Relaxed structures: Rh(111) on HfO2(110) (polar orthorhombic hafnia structure)

The metal film is strained to fit the substrate, and the learned potential PET-MAD placed it. DFT then relaxed the substrate's upper half and the film's two nearest planes, with the rest of the film rigid.

The substrate's slab alone (24 Hf and 48 O atoms), relaxed in r2SCAN+rVV10:
72
Lattice="0 5.0449 0 -14.4965 0 0 0 0 29.1407" pbc="T T F"
O -9.702 1.201 5.5
O -2.454 1.201 5.5
O -14.096 3.395 5.515
O -6.848 3.395 5.515
O -9.609 3.814 5.672
O -2.361 3.814 5.672
Hf -11.287 0.007 5.947
Hf -4.039 0.007 5.947
O -13.192 0.827 6.04
O -5.944 0.827 6.04
Hf -7.954 4.971 5.973
Hf -0.706 4.971 5.973
O -11.689 3.233 6.796
O -4.441 3.233 6.796
Hf -13.534 2.542 7.247
Hf -9.733 2.509 7.228
Hf -6.286 2.542 7.247
Hf -2.484 2.509 7.228
O -8.044 1.267 7.597
O -0.796 1.267 7.597
O -10.879 0.718 7.706
O -3.631 0.718 7.706
O -8.005 3.81 7.702
O -0.757 3.81 7.702
O -13.146 1.255 9.059
O -5.897 1.255 9.059
O -10.331 3.217 9.101
O -3.083 3.217 9.101
O -13.059 3.787 9.154
O -5.811 3.787 9.154
Hf -7.611 0.016 9.394
Hf -0.362 0.016 9.394
Hf -11.4 5.023 9.566
Hf -4.152 5.023 9.566
O -9.432 0.693 9.977
O -2.184 0.693 9.977
O -7.925 3.215 10.413
O -0.677 3.215 10.413
Hf -13.213 2.501 10.815
Hf -5.964 2.501 10.815
Hf -9.755 2.54 10.987
Hf -2.507 2.54 10.987
O -11.555 1.265 11.227
O -4.307 1.265 11.227
O -14.283 0.695 11.28
O -7.035 0.695 11.28
O -11.469 3.778 11.321
O -4.221 3.778 11.321
O -9.361 1.29 12.678
O -2.113 1.29 12.678
O -13.732 3.242 12.676
O -6.484 3.242 12.676
O -9.322 3.791 12.784
O -2.074 3.791 12.784
Hf -11.079 0.022 13.134
Hf -3.831 0.022 13.134
Hf -7.632 5.033 13.153
Hf -0.384 5.033 13.153
O -12.924 0.713 13.584
O -5.676 0.713 13.584
O -11.421 3.352 14.342
O -4.173 3.352 14.342
Hf -13.326 2.53 14.434
Hf -9.412 2.451 14.407
Hf -6.078 2.53 14.434
Hf -2.164 2.451 14.407
O -7.756 1.293 14.709
O -0.508 1.293 14.709
O -10.518 0.875 14.865
O -3.27 0.875 14.865
O -7.664 3.726 14.882
O -0.415 3.726 14.882

The strained film alone (48 Rh atoms), relaxed in r2SCAN+rVV10:
48
Lattice="0 5.0449 0 -14.4965 0 0 0 0 29.1407" pbc="T T F"
Rh -10.047 1.249 17.213
Rh -5.215 1.249 17.213
Rh -0.382 1.249 17.213
Rh -12.463 2.511 17.213
Rh -7.631 2.511 17.213
Rh -2.798 2.511 17.213
Rh -10.047 3.772 17.213
Rh -5.215 3.772 17.213
Rh -0.382 3.772 17.213
Rh -12.463 5.033 17.213
Rh -7.631 5.033 17.213
Rh -2.798 5.033 17.213
Rh -13.345 1.247 19.388
Rh -8.513 1.247 19.388
Rh -3.681 1.247 19.388
Rh -10.929 2.508 19.388
Rh -6.097 2.508 19.388
Rh -1.265 2.508 19.388
Rh -13.345 3.769 19.388
Rh -8.513 3.769 19.388
Rh -3.681 3.769 19.388
Rh -10.929 5.03 19.388
Rh -6.097 5.03 19.388
Rh -1.265 5.03 19.388
Rh -11.803 1.247 21.551
Rh -6.97 1.247 21.551
Rh -2.138 1.247 21.551
Rh -14.219 2.508 21.551
Rh -9.387 2.508 21.551
Rh -4.554 2.508 21.551
Rh -11.803 3.77 21.551
Rh -6.97 3.77 21.551
Rh -2.138 3.77 21.551
Rh -14.219 5.031 21.551
Rh -9.387 5.031 21.551
Rh -4.554 5.031 21.551
Rh -10.192 1.247 23.738
Rh -5.36 1.247 23.738
Rh -0.528 1.247 23.738
Rh -12.608 2.508 23.738
Rh -7.776 2.508 23.738
Rh -2.944 2.508 23.738
Rh -10.192 3.77 23.738
Rh -5.36 3.77 23.738
Rh -0.528 3.77 23.738
Rh -12.608 5.031 23.738
Rh -7.776 5.031 23.738
Rh -2.944 5.031 23.738
